Relaxed crystal structures

TlPt2S3 (P63mc), relaxed in r2SCAN+rVV10:
{"group": "P6_3mc", "cell": {"a": 7.087, "c": 11.9}, "sites": [["Pt", "2b", "1/3", "2/3", 0], ["Pt", "6c", 0.8342, 0.1658, -0.0008], ["Tl", "2b", "1/3", "2/3", 0.6874], ["Tl", "2a", 0, 0, 0.8109], ["S", "6c", 0.1641, 0.8359, 0.0992], ["S", "6c", 0.5034, 0.4966, 0.8997]]}

LiPt2S3 (P63mc), relaxed in r2SCAN+rVV10:
{"group": "P6_3mc", "cell": {"a": 7.045, "c": 10.203}, "sites": [["Pt", "2b", "1/3", "2/3", 0], ["Pt", "6c", 0.8345, 0.1655, -0.0146], ["Li", "2b", "1/3", "2/3", 0.6945], ["Li", "2a", 0, 0, 0.7937], ["S", "6c", 0.1572, 0.8428, 0.1061], ["S", "6c", 0.4985, 0.5015, 0.8749]]}

AgPt2S3 (P63mc), relaxed in r2SCAN+rVV10:
{"group": "P6_3mc", "cell": {"a": 7.039, "c": 10.334}, "sites": [["Pt", "2b", "1/3", "2/3", 0], ["Pt", "6c", 0.8341, 0.1659, -0.0141], ["Ag", "2b", "1/3", "2/3", 0.6758], ["Ag", "2a", 0, 0, 0.7988], ["S", "6c", 0.1572, 0.8428, 0.1061], ["S", "6c", 0.4981, 0.5019, 0.8756]]}

LiPt2S3 (P63mc), relaxed in r2SCAN+rVV10:
{"group": "P6_3mc", "cell": {"a": 7.057, "c": 10.897}, "sites": [["Pt", "2b", "1/3", "2/3", 0], ["Pt", "6c", 0.832, 0.168, -0.0004], ["Li", "2b", "1/3", "2/3", 0.2458], ["Li", "2a", 0, 0, 0.8297], ["S", "6c", 0.1603, 0.8397, 0.1085], ["S", "6c", 0.5031, 0.4969, 0.8925]]}

NaPd2S3 (P63mc), relaxed in r2SCAN+rVV10:
{"group": "P6_3mc", "cell": {"a": 6.948, "c": 11.361}, "sites": [["Pd", "2b", "1/3", "2/3", 0], ["Pd", "6c", 0.8345, 0.1655, -0.0074], ["Na", "2b", "1/3", "2/3", 0.702], ["Na", "2a", 0, 0, 0.7901], ["S", "6c", 0.1608, 0.8392, 0.1037], ["S", "6c", 0.5002, 0.4998, 0.8868]]}

NaPd2S3 (P-3m1), relaxed in r2SCAN+rVV10:
{"group": "P-3m1", "cell": {"a": 6.963, "c": 5.656}, "sites": [["Pd", "1a", 0, 0, 0], ["Pd", "3e", 0.5, 0, 0], ["Na", "2d", "1/3", "2/3", 0.4092], ["S", "6i", 0.83, 0.17, 0.2167]]}

Pt2SeS3 (R-3m), relaxed in r2SCAN+rVV10:
{"group": "R-3m", "cell": {"a": 7.128, "c": 16.836}, "sites": [["Pt", "3a", 0, 0, 0], ["Pt", "9e", 0.5, 0, 0], ["Se", "6c", 0, 0, 0.2484], ["S", "18h", 0.1676, 0.8324, 0.072]]}

Pt2SeS3 (P63mc), relaxed in r2SCAN+rVV10:
{"group": "P6_3mc", "cell": {"a": 7.147, "c": 10.864}, "sites": [["Pt", "2b", "1/3", "2/3", 0], ["Pt", "6c", 0.8334, 0.1666, 0.0006], ["Se", "2b", "1/3", "2/3", 0.6311], ["Se", "2a", 0, 0, 0.8692], ["S", "6c", 0.1662, 0.8338, 0.1111], ["S", "6c", 0.5013, 0.4987, 0.8894]]}

Re2SeS3 (P-1), relaxed in r2SCAN:
{"group": "P-1", "cell": {"a": 6.948, "b": 6.578, "c": 6.519, "alpha": 121.2, "beta": 88.06, "gamma": 106.34}, "sites": [["Re", "2i", 0.4923, 0.0576, 0.2477], ["Re", "2i", 0.5018, 0.5122, 0.2978], ["Se", "2i", 0.2134, 0.2439, 0.3671], ["S", "2i", 0.2978, 0.7753, 0.3865], ["S", "2i", 0.7335, 0.272, 0.1167], ["S", "2i", 0.6783, 0.7507, 0.1161]]}

Tc2SeS3 (P-1), relaxed in r2SCAN:
{"group": "P-1", "cell": {"a": 6.852, "b": 6.575, "c": 6.516, "alpha": 121.21, "beta": 87.95, "gamma": 106.59}, "sites": [["Tc", "2i", 0.4928, 0.0575, 0.2474], ["Tc", "2i", 0.5019, 0.512, 0.2973], ["Se", "2i", 0.2139, 0.244, 0.368], ["S", "2i", 0.2966, 0.7738, 0.3861], ["S", "2i", 0.7353, 0.2718, 0.1179], ["S", "2i", 0.6812, 0.751, 0.1166]]}

Tc2SeS3 (Imm2), relaxed in r2SCAN:
{"group": "Imm2", "cell": {"a": 6.699, "b": 6.848, "c": 9.548}, "sites": [["Tc", "4c", 0.2097, 0, 0.102], ["Tc", "4d", 0, 0.2035, 0.8952], ["S", "4c", 0.2696, 0, 0.8633], ["S", "4d", 0, 0.2635, 0.1312], ["Se", "4c", 0.2549, 0, 0.3735], ["S", "4d", 0, 0.2726, 0.6358]]}

PbGe2S3 (Pnma), relaxed in r2SCAN+rVV10:
{"group": "Pnma", "cell": {"a": 10.906, "b": 11.281, "c": 4.438}, "sites": [["Pb", "4c", 0.0893, 0.25, 0.1217], ["Ge", "8d", 0.137, 0.5838, 0.1529], ["S", "4c", 0.8433, 0.25, 0.5064], ["S", "8d", 0.8508, 0.5715, 0.4721]]}

PbGe2S3 (P21/c), relaxed in r2SCAN+rVV10:
{"group": "P2_1/c", "cell": {"a": 8.848, "b": 10.963, "c": 5.802, "beta": 100.93}, "sites": [["Pb", "4e", 0.2784, 0.0998, 0.8228], ["Ge", "4e", 0.6381, 0.1371, 0.5069], ["Ge", "4e", 0.9698, 0.1295, 0.1957], ["S", "4e", 0.9193, 0.1584, 0.5938], ["S", "4e", 0.2375, 0.1464, 0.2864], ["S", "4e", 0.597, 0.1529, 0.8981]]}
